Relaxed structures from a DFT study of the reaction N (adatom) + Si (top layer) → N (top layer) + Si (adatom) (incorporation of an adatom) on clean Si(001)-2×1, strained by −1.5% in its plane

They can include metastable forms and reference structures, such as a clean host or a free molecule. Learned potentials proposed many of the starting structures, and made any amorphous part.

A slab (H32NSi112, net moment 1 μB), relaxed in r2SCAN+rVV10 with the first 64 atoms held:
145
Lattice="15.1441 0 0 0 15.1441 0 0 0 22.5" pbc="T T F"
H 1.893 0.771 6
H 5.679 0.771 6
H 9.465 0.771 6
H 13.251 0.771 6
H 1.893 3.015 6
H 5.679 3.015 6
H 9.465 3.015 6
H 13.251 3.015 6
H 1.893 4.557 6
H 5.679 4.557 6
H 9.465 4.557 6
H 13.251 4.557 6
H 1.893 6.801 6
H 5.679 6.801 6
H 9.465 6.801 6
H 13.251 6.801 6
H 1.893 8.343 6
H 5.679 8.343 6
H 9.465 8.343 6
H 13.251 8.343 6
H 1.893 10.587 6
H 5.679 10.587 6
H 9.465 10.587 6
H 13.251 10.587 6
H 1.893 12.129 6
H 5.679 12.129 6
H 9.465 12.129 6
H 13.251 12.129 6
H 1.893 14.373 6
H 5.679 14.373 6
H 9.465 14.373 6
H 13.251 14.373 6
Si 1.893 1.893 6.98
Si 5.679 1.893 6.98
Si 9.465 1.893 6.98
Si 13.251 1.893 6.98
Si 1.893 5.679 6.98
Si 5.679 5.679 6.98
Si 9.465 5.679 6.98
Si 13.251 5.679 6.98
Si 1.893 9.465 6.98
Si 5.679 9.465 6.98
Si 9.465 9.465 6.98
Si 13.251 9.465 6.98
Si 1.893 13.251 6.98
Si 5.679 13.251 6.98
Si 9.465 13.251 6.98
Si 13.251 13.251 6.98
Si 0 1.893 8.354
Si 3.786 1.893 8.354
Si 7.572 1.893 8.354
Si 11.358 1.893 8.354
Si 0 5.679 8.354
Si 3.786 5.679 8.354
Si 7.572 5.679 8.354
Si 11.358 5.679 8.354
Si 0 9.465 8.354
Si 3.786 9.465 8.354
Si 7.572 9.465 8.354
Si 11.358 9.465 8.354
Si 0 13.251 8.354
Si 3.786 13.251 8.354
Si 7.572 13.251 8.354
Si 11.358 13.251 8.354
Si 3.803 0 9.727
Si 7.509 0 9.727
Si 11.375 0 9.725
Si 15.079 0 9.725
Si 3.843 3.781 9.715
Si 7.564 3.79 9.733
Si 11.408 3.789 9.733
Si 15.129 3.782 9.718
Si 3.805 7.572 9.722
Si 7.522 7.572 9.733
Si 11.372 7.572 9.729
Si 15.083 7.572 9.72
Si 3.843 11.363 9.715
Si 7.564 11.354 9.733
Si 11.408 11.355 9.733
Si 15.13 11.362 9.718
Si 1.863 0 11.001
Si 9.438 0 11.004
Si 1.92 3.782 10.997
Si 9.491 3.813 11.044
Si 1.868 7.572 10.996
Si 9.446 7.573 11.032
Si 9.49 11.332 11.043
Si 1.92 11.363 10.997
Si 5.65 0 11.196
Si 13.221 0 11.193
Si 5.698 3.768 11.172
Si 13.285 3.772 11.176
Si 5.652 7.572 11.186
Si 13.226 7.572 11.183
Si 5.697 11.376 11.172
Si 13.285 11.372 11.176
Si 1.892 1.893 12.347
Si 1.892 5.677 12.337
Si 1.892 9.467 12.336
Si 1.893 13.251 12.348
Si 9.464 1.893 12.355
Si 9.483 5.71 12.418
Si 9.483 9.436 12.418
Si 9.465 13.252 12.355
Si 5.681 1.892 12.615
Si 13.249 1.891 12.613
Si 5.642 5.657 12.572
Si 13.271 5.662 12.577
Si 5.641 9.487 12.573
Si 13.271 9.482 12.578
Si 5.681 13.251 12.615
Si 13.248 13.254 12.612
Si 0.094 1.778 13.889
Si 7.669 1.768 13.897
Si 3.689 2.007 13.888
Si 11.261 1.999 13.896
Si 11.326 5.537 13.898
Si 3.679 5.56 13.882
Si 7.596 5.682 13.874
Si 0.099 5.785 13.872
Si 0.099 9.358 13.871
Si 7.595 9.46 13.874
Si 3.678 9.586 13.883
Si 11.326 9.608 13.898
Si 3.69 13.139 13.889
Si 11.263 13.145 13.897
Si 0.094 13.364 13.889
Si 7.669 13.374 13.896
Si 2.798 0.001 14.628
Si 10.366 0 14.633
Si 8.578 3.749 14.646
Si 0.989 3.783 14.625
Si 2.795 7.573 14.615
Si 0.989 11.36 14.624
Si 8.582 11.393 14.641
Si 10.818 7.572 14.889
Si 7.97 7.572 15.238
Si 0.583 -0.001 15.386
Si 3.204 3.785 15.389
Si 10.792 3.776 15.402
Si 0.577 7.571 15.366
Si 3.202 11.36 15.39
Si 10.793 11.369 15.404
Si 8.153 15.142 15.398
N 9.509 7.571 15.866

A slab (H32NSi112, net moment 1 μB), relaxed in r2SCAN+rVV10 with the first 64 atoms held:
145
Lattice="15.1441 0 0 0 15.1441 0 0 0 22.5" pbc="T T F"
H 1.893 0.771 6
H 5.679 0.771 6
H 9.465 0.771 6
H 13.251 0.771 6
H 1.893 3.015 6
H 5.679 3.015 6
H 9.465 3.015 6
H 13.251 3.015 6
H 1.893 4.557 6
H 5.679 4.557 6
H 9.465 4.557 6
H 13.251 4.557 6
H 1.893 6.801 6
H 5.679 6.801 6
H 9.465 6.801 6
H 13.251 6.801 6
H 1.893 8.343 6
H 5.679 8.343 6
H 9.465 8.343 6
H 13.251 8.343 6
H 1.893 10.587 6
H 5.679 10.587 6
H 9.465 10.587 6
H 13.251 10.587 6
H 1.893 12.129 6
H 5.679 12.129 6
H 9.465 12.129 6
H 13.251 12.129 6
H 1.893 14.373 6
H 5.679 14.373 6
H 9.465 14.373 6
H 13.251 14.373 6
Si 1.893 1.893 6.98
Si 5.679 1.893 6.98
Si 9.465 1.893 6.98
Si 13.251 1.893 6.98
Si 1.893 5.679 6.98
Si 5.679 5.679 6.98
Si 9.465 5.679 6.98
Si 13.251 5.679 6.98
Si 1.893 9.465 6.98
Si 5.679 9.465 6.98
Si 9.465 9.465 6.98
Si 13.251 9.465 6.98
Si 1.893 13.251 6.98
Si 5.679 13.251 6.98
Si 9.465 13.251 6.98
Si 13.251 13.251 6.98
Si 0 1.893 8.354
Si 3.786 1.893 8.354
Si 7.572 1.893 8.354
Si 11.358 1.893 8.354
Si 0 5.679 8.354
Si 3.786 5.679 8.354
Si 7.572 5.679 8.354
Si 11.358 5.679 8.354
Si 0 9.465 8.354
Si 3.786 9.465 8.354
Si 7.572 9.465 8.354
Si 11.358 9.465 8.354
Si 0 13.251 8.354
Si 3.786 13.251 8.354
Si 7.572 13.251 8.354
Si 11.358 13.251 8.354
Si 3.82 0.006 9.74
Si 7.523 0.005 9.741
Si 11.351 0.008 9.745
Si 15.083 0.002 9.722
Si 3.82 3.779 9.7
Si 7.564 3.783 9.725
Si 11.429 3.775 9.714
Si 15.123 3.786 9.721
Si 3.79 7.579 9.711
Si 7.53 7.57 9.721
Si 11.408 7.582 9.702
Si 15.093 7.574 9.718
Si 3.852 11.351 9.732
Si 7.559 11.356 9.74
Si 15.114 11.355 9.728
Si 11.383 11.352 9.752
Si 1.87 0.003 10.999
Si 1.912 3.788 11.001
Si 9.512 3.784 10.995
Si 1.867 7.574 11.008
Si 9.483 7.598 10.964
Si 1.914 11.357 10.997
Si 9.422 0.041 11.073
Si 5.671 3.768 11.134
Si 5.64 7.587 11.149
Si 9.46 11.329 11.082
Si 5.675 0.023 11.226
Si 13.221 0.009 11.184
Si 13.282 3.793 11.185
Si 13.246 7.573 11.179
Si 5.715 11.333 11.211
Si 13.261 11.338 11.199
Si 1.889 1.895 12.344
Si 9.631 5.706 12.262
Si 1.894 9.47 12.35
Si 1.889 13.252 12.338
Si 9.435 1.94 12.445
Si 1.888 5.678 12.352
Si 9.47 9.411 12.422
Si 9.437 13.265 12.393
Si 5.557 5.671 12.497
Si 5.682 1.95 12.643
Si 13.257 1.903 12.603
Si 13.25 5.687 12.596
Si 5.693 9.416 12.639
Si 13.239 9.445 12.624
Si 5.651 13.242 12.609
Si 13.277 13.251 12.586
Si 7.661 5.591 13.441
Si 0.095 1.782 13.884
Si 3.677 2.022 13.894
Si 11.302 2.095 13.917
Si 3.671 5.558 13.91
Si 11.297 5.702 13.893
Si 0.085 5.79 13.885
Si 0.092 9.341 13.89
Si 11.265 9.32 13.926
Si 3.69 9.574 13.89
Si 3.672 13.134 13.89
Si 11.3 13.204 13.866
Si 7.612 13.262 13.915
Si 0.103 13.359 13.885
Si 7.644 2.149 13.995
Si 7.668 9.162 13.964
Si 2.796 0.006 14.623
Si 0.978 3.788 14.631
Si 2.792 7.574 14.632
Si 0.982 11.345 14.628
Si 10.509 0.075 14.661
Si 8.415 11.242 14.796
Si 8.712 4.08 14.986
Si 8.759 7.233 14.987
Si 8.228 0.092 15.055
Si 10.685 11.296 15.051
N 7.977 5.681 15.227
Si 0.582 0 15.38
Si 3.191 3.782 15.413
Si 11.016 3.903 15.409
Si 11.042 7.496 15.42
Si 0.58 7.563 15.389
Si 3.198 11.354 15.392

A slab (H32NSi112, net moment 1 μB), relaxed in r2SCAN+rVV10 with the first 64 atoms held:
145
Lattice="15.1441 0 0 0 15.1441 0 0 0 22.5" pbc="T T F"
H 1.893 0.771 6
H 5.679 0.771 6
H 9.465 0.771 6
H 13.251 0.771 6
H 1.893 3.015 6
H 5.679 3.015 6
H 9.465 3.015 6
H 13.251 3.015 6
H 1.893 4.557 6
H 5.679 4.557 6
H 9.465 4.557 6
H 13.251 4.557 6
H 1.893 6.801 6
H 5.679 6.801 6
H 9.465 6.801 6
H 13.251 6.801 6
H 1.893 8.343 6
H 5.679 8.343 6
H 9.465 8.343 6
H 13.251 8.343 6
H 1.893 10.587 6
H 5.679 10.587 6
H 9.465 10.587 6
H 13.251 10.587 6
H 1.893 12.129 6
H 5.679 12.129 6
H 9.465 12.129 6
H 13.251 12.129 6
H 1.893 14.373 6
H 5.679 14.373 6
H 9.465 14.373 6
H 13.251 14.373 6
Si 1.893 1.893 6.98
Si 5.679 1.893 6.98
Si 9.465 1.893 6.98
Si 13.251 1.893 6.98
Si 1.893 5.679 6.98
Si 5.679 5.679 6.98
Si 9.465 5.679 6.98
Si 13.251 5.679 6.98
Si 1.893 9.465 6.98
Si 5.679 9.465 6.98
Si 9.465 9.465 6.98
Si 13.251 9.465 6.98
Si 1.893 13.251 6.98
Si 5.679 13.251 6.98
Si 9.465 13.251 6.98
Si 13.251 13.251 6.98
Si 0 1.893 8.354
Si 3.786 1.893 8.354
Si 7.572 1.893 8.354
Si 11.358 1.893 8.354
Si 0 5.679 8.354
Si 3.786 5.679 8.354
Si 7.572 5.679 8.354
Si 11.358 5.679 8.354
Si 0 9.465 8.354
Si 3.786 9.465 8.354
Si 7.572 9.465 8.354
Si 11.358 9.465 8.354
Si 0 13.251 8.354
Si 3.786 13.251 8.354
Si 7.572 13.251 8.354
Si 11.358 13.251 8.354
Si 3.816 3.789 9.728
Si 11.371 3.788 9.739
Si 15.078 3.793 9.732
Si 3.837 7.571 9.717
Si 7.522 7.561 9.702
Si 11.401 7.573 9.721
Si 15.141 7.566 9.71
Si 3.808 11.358 9.722
Si 7.502 11.368 9.714
Si 11.368 11.36 9.723
Si 15.11 11.366 9.7
Si 3.847 15.142 9.722
Si 7.58 15.137 9.747
Si 11.406 15.139 9.742
Si 15.11 15.138 9.74
Si 7.546 3.792 9.752
Si 1.872 3.787 10.996
Si 9.448 7.543 10.964
Si 1.919 7.571 11.008
Si 1.874 11.356 11.001
Si 9.421 11.355 10.992
Si 1.916 15.141 10.999
Si 9.469 3.811 11.081
Si 13.291 7.559 11.148
Si 13.258 11.378 11.135
Si 9.507 15.1 11.076
Si 5.669 3.805 11.199
Si 13.215 3.812 11.21
Si 5.684 7.574 11.178
Si 5.649 11.354 11.187
Si 5.708 15.134 11.185
Si 13.254 15.121 11.226
Si 1.897 1.892 12.338
Si 1.892 5.674 12.348
Si 9.301 9.433 12.262
Si 1.897 13.249 12.345
Si 9.49 1.879 12.398
Si 9.46 5.727 12.421
Si 1.898 9.467 12.352
Si 9.493 13.196 12.44
Si 13.372 9.474 12.497
Si 5.652 1.893 12.588
Si 13.279 1.902 12.609
Si 5.688 5.701 12.622
Si 13.239 5.729 12.636
Si 5.681 9.459 12.596
Si 5.677 13.243 12.607
Si 13.243 13.196 12.646
Si 11.269 9.573 13.441
Si 3.682 1.785 13.886
Si 7.626 1.933 13.871
Si 11.321 1.885 13.919
Si 0.114 2.011 13.889
Si 0.096 5.572 13.888
Si 3.693 5.804 13.889
Si 7.662 5.831 13.923
Si 3.702 9.356 13.885
Si 7.636 9.445 13.893
Si 0.114 9.589 13.91
Si 0.107 13.123 13.893
Si 7.635 13.056 13.917
Si 3.692 13.363 13.885
Si 11.266 5.992 13.96
Si 11.279 13.01 13.998
Si 2.803 3.799 14.626
Si 0.993 7.573 14.631
Si 2.808 11.357 14.631
Si 0.987 15.139 14.623
Si 8.437 15.073 14.67
Si 10.522 3.911 14.778
Si 8.248 3.852 15.033
Si 10.168 7.918 14.989
Si 10.218 11.071 14.982
Si 10.71 15.063 15.08
N 10.953 9.465 15.226
Si 3.201 0 15.381
Si 0.587 3.792 15.39
Si 3.205 7.582 15.387
Si 7.886 7.651 15.422
Si 7.916 11.246 15.41
Si 0.595 11.364 15.412

A slab (H32NSi112, net moment 1 μB), relaxed in r2SCAN+rVV10 with the first 64 atoms held:
145
Lattice="15.1441 0 0 0 15.1441 0 0 0 22.5" pbc="T T F"
H 1.893 0.771 6
H 5.679 0.771 6
H 9.465 0.771 6
H 13.251 0.771 6
H 1.893 3.015 6
H 5.679 3.015 6
H 9.465 3.015 6
H 13.251 3.015 6
H 1.893 4.557 6
H 5.679 4.557 6
H 9.465 4.557 6
H 13.251 4.557 6
H 1.893 6.801 6
H 5.679 6.801 6
H 9.465 6.801 6
H 13.251 6.801 6
H 1.893 8.343 6
H 5.679 8.343 6
H 9.465 8.343 6
H 13.251 8.343 6
H 1.893 10.587 6
H 5.679 10.587 6
H 9.465 10.587 6
H 13.251 10.587 6
H 1.893 12.129 6
H 5.679 12.129 6
H 9.465 12.129 6
H 13.251 12.129 6
H 1.893 14.373 6
H 5.679 14.373 6
H 9.465 14.373 6
H 13.251 14.373 6
Si 1.893 1.893 6.98
Si 5.679 1.893 6.98
Si 9.465 1.893 6.98
Si 13.251 1.893 6.98
Si 1.893 5.679 6.98
Si 5.679 5.679 6.98
Si 9.465 5.679 6.98
Si 13.251 5.679 6.98
Si 1.893 9.465 6.98
Si 5.679 9.465 6.98
Si 9.465 9.465 6.98
Si 13.251 9.465 6.98
Si 1.893 13.251 6.98
Si 5.679 13.251 6.98
Si 9.465 13.251 6.98
Si 13.251 13.251 6.98
Si 0 1.893 8.354
Si 3.786 1.893 8.354
Si 7.572 1.893 8.354
Si 11.358 1.893 8.354
Si 0 5.679 8.354
Si 3.786 5.679 8.354
Si 7.572 5.679 8.354
Si 11.358 5.679 8.354
Si 0 9.465 8.354
Si 3.786 9.465 8.354
Si 7.572 9.465 8.354
Si 11.358 9.465 8.354
Si 0 13.251 8.354
Si 3.786 13.251 8.354
Si 7.572 13.251 8.354
Si 11.358 13.251 8.354
Si 3.842 0.004 9.724
Si 3.817 3.794 9.743
Si 7.51 3.788 9.731
Si 11.379 3.784 9.727
Si 15.07 3.792 9.739
Si 3.822 7.569 9.703
Si 7.54 7.569 9.705
Si 11.43 7.574 9.699
Si 15.14 7.564 9.712
Si 3.827 11.35 9.738
Si 7.52 11.359 9.727
Si 11.385 11.362 9.718
Si 15.106 11.368 9.711
Si 7.567 15.139 9.743
Si 11.396 15.14 9.749
Si 15.103 15.142 9.74
Si 9.492 7.561 10.941
Si 1.91 0.001 10.999
Si 9.444 3.742 11.001
Si 1.864 3.788 11.005
Si 1.917 7.57 11.008
Si 1.88 11.358 11.002
Si 9.451 11.38 10.998
Si 5.669 7.559 11.142
Si 9.484 15.106 11.076
Si 5.703 0.015 11.189
Si 5.673 3.816 11.232
Si 13.202 3.808 11.226
Si 13.293 7.563 11.151
Si 5.682 11.332 11.222
Si 13.25 11.399 11.155
Si 13.249 15.14 11.23
Si 1.883 1.893 12.346
Si 9.454 5.669 12.264
Si 1.891 9.467 12.35
Si 9.438 9.455 12.26
Si 1.887 13.252 12.344
Si 9.445 1.882 12.395
Si 1.882 5.678 12.356
Si 9.494 13.197 12.435
Si 13.319 9.48 12.49
Si 5.679 1.906 12.628
Si 13.228 1.906 12.641
Si 5.702 5.746 12.644
Si 13.215 5.731 12.642
Si 5.676 9.387 12.614
Si 5.652 13.258 12.593
Si 13.219 13.235 12.662
Si 11.307 9.426 13.654
Si 7.773 5.914 13.836
Si 7.722 9.131 13.796
Si 3.679 1.79 13.887
Si 11.239 1.803 13.939
Si 0.089 2.008 13.896
Si 7.648 2.083 13.938
Si 0.076 5.576 13.896
Si 3.686 5.815 13.901
Si 11.17 5.814 13.889
Si 3.685 9.34 13.896
Si 0.083 9.582 13.88
Si 0.095 13.136 13.888
Si 7.614 13.147 13.88
Si 3.678 13.373 13.887
Si 11.243 13.204 14.015
N 8.279 7.553 14.455
Si 0.983 0 14.63
Si 2.801 3.803 14.627
Si 0.963 7.58 14.635
Si 2.804 11.358 14.621
Si 8.525 0.024 14.69
Si 10.309 3.813 14.668
Si 10.02 7.676 14.876
Si 8.215 11.137 14.991
Si 10.545 11.18 15.078
Si 8.108 4.009 15.304
Si 10.735 15.111 15.35
Si 3.198 0.009 15.388
Si 0.585 3.794 15.385
Si 3.173 7.581 15.406
Si 0.586 11.355 15.381
Si 11.407 9.16 16.027

A slab (H32NSi112, net moment 1 μB), relaxed in r2SCAN+rVV10 with the first 64 atoms held:
145
Lattice="15.1441 0 0 0 15.1441 0 0 0 22.5" pbc="T T F"
H 1.893 0.771 6
H 5.679 0.771 6
H 9.465 0.771 6
H 13.251 0.771 6
H 1.893 3.015 6
H 5.679 3.015 6
H 9.465 3.015 6
H 13.251 3.015 6
H 1.893 4.557 6
H 5.679 4.557 6
H 9.465 4.557 6
H 13.251 4.557 6
H 1.893 6.801 6
H 5.679 6.801 6
H 9.465 6.801 6
H 13.251 6.801 6
H 1.893 8.343 6
H 5.679 8.343 6
H 9.465 8.343 6
H 13.251 8.343 6
H 1.893 10.587 6
H 5.679 10.587 6
H 9.465 10.587 6
H 13.251 10.587 6
H 1.893 12.129 6
H 5.679 12.129 6
H 9.465 12.129 6
H 13.251 12.129 6
H 1.893 14.373 6
H 5.679 14.373 6
H 9.465 14.373 6
H 13.251 14.373 6
Si 1.893 1.893 6.98
Si 5.679 1.893 6.98
Si 9.465 1.893 6.98
Si 13.251 1.893 6.98
Si 1.893 5.679 6.98
Si 5.679 5.679 6.98
Si 9.465 5.679 6.98
Si 13.251 5.679 6.98
Si 1.893 9.465 6.98
Si 5.679 9.465 6.98
Si 9.465 9.465 6.98
Si 13.251 9.465 6.98
Si 1.893 13.251 6.98
Si 5.679 13.251 6.98
Si 9.465 13.251 6.98
Si 13.251 13.251 6.98
Si 0 1.893 8.354
Si 3.786 1.893 8.354
Si 7.572 1.893 8.354
Si 11.358 1.893 8.354
Si 0 5.679 8.354
Si 3.786 5.679 8.354
Si 7.572 5.679 8.354
Si 11.358 5.679 8.354
Si 0 9.465 8.354
Si 3.786 9.465 8.354
Si 7.572 9.465 8.354
Si 11.358 9.465 8.354
Si 0 13.251 8.354
Si 3.786 13.251 8.354
Si 7.572 13.251 8.354
Si 11.358 13.251 8.354
Si 3.811 0.003 9.728
Si 15.072 -0.001 9.734
Si 3.853 3.796 9.738
Si 7.544 3.787 9.723
Si 11.426 3.787 9.726
Si 15.105 3.794 9.745
Si 3.779 7.569 9.709
Si 7.505 7.571 9.708
Si 11.388 7.568 9.704
Si 15.094 7.562 9.709
Si 0 11.366 9.715
Si 3.863 11.353 9.735
Si 7.552 11.361 9.724
Si 11.418 11.36 9.721
Si 7.536 15.138 9.749
Si 11.365 15.14 9.743
Si 1.867 0.006 10.998
Si 9.487 3.739 10.979
Si 1.914 3.794 11.005
Si 1.858 7.573 11.009
Si 9.445 7.551 10.954
Si 1.928 11.361 11.005
Si 9.487 11.383 10.996
Si 5.625 7.572 11.146
Si 9.453 15.106 11.075
Si 5.662 0.011 11.199
Si 13.209 0.002 11.216
Si 5.72 3.816 11.221
Si 13.252 3.818 11.24
Si 13.242 7.548 11.153
Si 5.723 11.343 11.217
Si 13.293 11.386 11.16
Si 1.889 1.898 12.346
Si 9.488 5.64 12.273
Si 9.442 9.46 12.255
Si 1.89 13.259 12.344
Si 9.472 1.888 12.369
Si 1.878 5.682 12.359
Si 1.89 9.469 12.353
Si 9.461 13.199 12.44
Si 13.317 9.462 12.494
Si 5.684 1.915 12.624
Si 13.234 1.904 12.636
Si 5.686 5.747 12.632
Si 5.677 9.404 12.61
Si 13.24 13.237 12.639
Si 5.671 13.256 12.612
Si 13.181 5.733 12.678
Si 11.307 9.404 13.659
Si 7.742 6.017 13.821
Si 7.725 9.181 13.787
Si 0.095 1.79 13.89
Si 7.683 1.916 13.892
Si 3.686 2.014 13.888
Si 11.244 2.023 13.921
Si 3.684 5.585 13.899
Si 11.122 5.707 13.946
Si 0.069 5.808 13.907
Si 0.08 9.354 13.891
Si 3.69 9.566 13.892
Si 3.683 13.14 13.886
Si 7.635 13.251 13.912
Si 0.099 13.371 13.888
Si 11.278 13.101 13.989
N 8.291 7.599 14.453
Si 2.8 0.005 14.628
Si 0.975 3.802 14.633
Si 2.77 7.578 14.639
Si 0.98 11.358 14.623
Si 8.568 3.983 14.713
Si 10.367 15.141 14.673
Si 10.051 7.663 14.868
Si 8.155 11.194 14.975
Si 10.484 11.146 15.097
Si 8.153 0.016 15.279
Si 0.584 0.008 15.388
Si 3.195 3.794 15.385
Si 10.779 3.851 15.392
Si 0.557 7.585 15.404
Si 3.198 11.356 15.38
Si 11.401 9.176 16.041

A slab (H32NSi112, net moment 1 μB), relaxed in r2SCAN+rVV10 with the first 64 atoms held:
145
Lattice="15.1441 0 0 0 15.1441 0 0 0 22.5" pbc="T T F"
H 1.893 0.771 6
H 5.679 0.771 6
H 9.465 0.771 6
H 13.251 0.771 6
H 1.893 3.015 6
H 5.679 3.015 6
H 9.465 3.015 6
H 13.251 3.015 6
H 1.893 4.557 6
H 5.679 4.557 6
H 9.465 4.557 6
H 13.251 4.557 6
H 1.893 6.801 6
H 5.679 6.801 6
H 9.465 6.801 6
H 13.251 6.801 6
H 1.893 8.343 6
H 5.679 8.343 6
H 9.465 8.343 6
H 13.251 8.343 6
H 1.893 10.587 6
H 5.679 10.587 6
H 9.465 10.587 6
H 13.251 10.587 6
H 1.893 12.129 6
H 5.679 12.129 6
H 9.465 12.129 6
H 13.251 12.129 6
H 1.893 14.373 6
H 5.679 14.373 6
H 9.465 14.373 6
H 13.251 14.373 6
Si 1.893 1.893 6.98
Si 5.679 1.893 6.98
Si 9.465 1.893 6.98
Si 13.251 1.893 6.98
Si 1.893 5.679 6.98
Si 5.679 5.679 6.98
Si 9.465 5.679 6.98
Si 13.251 5.679 6.98
Si 1.893 9.465 6.98
Si 5.679 9.465 6.98
Si 9.465 9.465 6.98
Si 13.251 9.465 6.98
Si 1.893 13.251 6.98
Si 5.679 13.251 6.98
Si 9.465 13.251 6.98
Si 13.251 13.251 6.98
Si 0 1.893 8.354
Si 3.786 1.893 8.354
Si 7.572 1.893 8.354
Si 11.358 1.893 8.354
Si 0 5.679 8.354
Si 3.786 5.679 8.354
Si 7.572 5.679 8.354
Si 11.358 5.679 8.354
Si 0 9.465 8.354
Si 3.786 9.465 8.354
Si 7.572 9.465 8.354
Si 11.358 9.465 8.354
Si 0 13.251 8.354
Si 3.786 13.251 8.354
Si 7.572 13.251 8.354
Si 11.358 13.251 8.354
Si 3.829 0.004 9.743
Si 7.533 0.005 9.749
Si 11.362 0.004 9.746
Si 15.085 -0.001 9.729
Si 3.854 3.786 9.733
Si 7.532 3.775 9.709
Si 11.422 3.779 9.715
Si 15.129 3.782 9.723
Si 3.772 7.578 9.701
Si 7.501 7.578 9.704
Si 11.397 7.581 9.696
Si 15.093 7.586 9.708
Si 3.855 11.35 9.738
Si 7.559 11.353 9.735
Si 11.427 11.357 9.732
Si 15.102 11.347 9.751
Si 9.474 3.722 10.95
Si 9.452 7.611 10.932
Si 1.921 3.785 11.004
Si 1.856 7.577 11.007
Si 1.914 11.354 11.005
Si 9.502 11.386 11.009
Si 1.876 15.142 11
Si 9.443 0.02 11.077
Si 5.614 7.587 11.131
Si 5.685 0.016 11.237
Si 5.714 3.793 11.213
Si 13.277 3.779 11.183
Si 13.243 7.616 11.153
Si 5.723 11.34 11.221
Si 13.22 15.128 11.2
Si 13.245 11.317 11.257
Si 9.432 5.659 12.143
Si 1.906 1.89 12.348
Si 1.885 5.68 12.346
Si 9.509 9.476 12.313
Si 1.892 13.25 12.346
Si 9.451 1.938 12.429
Si 1.873 9.466 12.36
Si 9.466 13.246 12.39
Si 13.289 5.725 12.512
Si 13.269 1.886 12.614
Si 5.646 5.74 12.566
Si 5.678 9.406 12.622
Si 5.692 13.238 12.634
Si 13.237 13.238 12.639
Si 5.722 1.926 12.679
Si 13.157 9.401 12.716
Si 11.228 5.753 13.592
Si 7.709 5.949 13.663
Si 7.73 9.108 13.8
Si 0.111 1.766 13.891
Si 11.295 1.925 13.926
Si 3.696 2.018 13.901
Si 3.682 5.586 13.883
Si 0.078 5.796 13.88
Si 0.067 9.334 13.911
Si 3.681 9.569 13.898
Si 3.689 13.14 13.889
Si 11.252 13.086 13.932
Si 7.681 13.233 13.921
Si 0.099 13.353 13.89
Si 7.718 1.96 14.013
Si 11.098 9.356 14.044
N 8.239 7.51 14.376
Si 2.808 0.006 14.635
Si 0.973 3.788 14.616
Si 2.772 7.575 14.638
Si 0.974 11.34 14.636
Si 8.539 11.143 14.727
Si 10.356 15.087 14.698
Si 10.731 3.965 14.923
Si 9.965 7.317 14.919
Si 8.258 4.126 15.045
Si 8.152 15.133 15.339
Si 3.188 3.805 15.383
Si 0.563 7.556 15.404
Si 10.748 11.269 15.401
Si 3.195 11.359 15.385
Si 0.592 15.133 15.393
Si 9.685 5.296 16.559
